Relaxed point defects in Be2CuInHgTe5 (P1)

Each is one defect in a periodic cell, named by the atoms that it adds and removes. Nearby atoms may have rearranged, and its site needn't be the most stable one. Unless it was free, the lattice is the bulk crystal's, which may come from another functional.

One interstitial H atom (Be10Cu5HHg5In5Te25, charge +1), loosely relaxed in r2SCAN:
51
Lattice="-8.6127 -2.8166 6.7303 2.4285 -11.0788 0.0379 8.6896 2.7865 6.8156" pbc="T T T"
In 1.194 -7.134 1.299
Te 3.857 -6.545 1.902
Te -1.007 -1.175 1.861
Cu 0.017 -3.376 2.728
Te -0.178 -8.084 3.544
Te 2.319 -2.585 3.551
H 4.666 -9.372 3.829
Hg 1.128 -10.474 4.019
Hg -3.587 -4.897 4.098
Hg 3.817 -4.871 4.215
Te -3.45 -9.951 4.854
Te -0.961 -4.41 4.864
Te 6.45 -4.37 4.897
Te 3.761 -10.077 5.176
Be -2.55 -12.157 5.442
Be -0.067 -6.599 5.507
Be 7.317 -6.566 5.528
Be 2.465 -1.171 5.54
Te -5.073 -6.401 6.047
Te 2.334 -6.392 6.144
Te -2.58 -0.88 6.074
Te 4.839 -0.861 6.128
Te 9.725 -6.385 6.161
Be -3.658 -8.352 6.694
Be -1.159 -2.849 6.724
Be 6.252 -2.822 6.777
Be 3.741 -8.298 6.895
Te -6.293 -2.106 7.243
Te -1.38 -7.577 7.357
Te 6.043 -7.552 7.41
Te 1.115 -2.066 7.392
Te 8.527 -2.01 7.393
In -0.001 -9.906 8.064
In -4.905 -4.421 8.057
In 2.509 -4.387 8.143
In 4.974 1.176 8.093
Te -2.228 -3.923 8.645
Te 5.187 -3.884 8.706
Te 2.666 -9.444 8.757
Cu -3.441 -11.465 9.076
Cu -1.2 -6.121 9.489
Cu 6.204 -6.084 9.544
Cu 1.286 -0.579 9.508
Te -1.324 -10.925 10.326
Te 1.104 -5.373 10.337
Te 3.603 0.182 10.305
Hg -2.308 -2.202 10.873
Hg 2.601 -7.652 10.977
Te 0.308 -1.652 11.629
Be 1.213 -3.844 12.256
Be 0.09 -0.085 13.483

One interstitial H atom (Be10Cu5HHg5In5Te25, charge -1), loosely relaxed in r2SCAN:
51
Lattice="-8.6127 -2.8166 6.7303 2.4285 -11.0788 0.0379 8.6896 2.7865 6.8156" pbc="T T T"
In 1.191 -7.129 1.299
Te 3.883 -6.689 1.906
Te -1.053 -1.118 1.866
Cu 4.929 -8.897 2.746
Cu -0.096 -3.341 2.822
Te -0.197 -8.177 3.511
Te 2.262 -2.638 3.613
Hg -3.578 -4.976 3.995
Hg 3.812 -4.907 4.135
Hg 1.291 -10.476 4.152
Te -3.479 -10.044 4.797
Te 6.447 -4.401 4.843
Te 3.94 -9.988 4.872
Te -1.012 -4.472 4.919
Be -2.57 -12.211 5.449
Be -0.079 -6.679 5.457
Be 7.329 -6.601 5.49
Be 2.397 -1.105 5.509
Te -4.969 -6.567 5.942
Te 2.332 -6.475 6.057
Te -2.597 -0.933 6.071
Te 4.805 -0.876 6.114
Be -3.634 -8.499 6.679
Be 3.733 -8.427 6.735
Be 6.207 -2.856 6.731
Be -1.238 -2.921 6.794
Te -3.883 -13.131 7.316
Te -1.374 -7.676 7.312
Te 6.015 -7.609 7.346
H -7.125 -5.143 7.372
Te 1.075 -2.113 7.354
Te 8.438 -2.026 7.491
In -5.195 -4.56 7.927
In 0.003 -9.985 8.087
In 2.415 -4.487 8.082
In 4.971 1.156 8.082
Te -2.416 -4.006 8.627
Te 5.123 -3.967 8.621
Te 2.685 -9.495 8.672
Cu -1.2 -6.153 9.396
Cu 6.178 -6.157 9.492
Cu 1.284 -0.63 9.454
Te -1.365 -10.974 10.313
Te 1.033 -5.344 10.302
Te 3.596 0.122 10.298
Hg 2.535 -7.595 10.792
Hg -2.305 -2.272 10.808
Te 0.271 -1.595 11.615
Te 1.105 -9.151 12.844
Be 1.323 -3.214 13.116
Be 2.505 -11.098 13.499
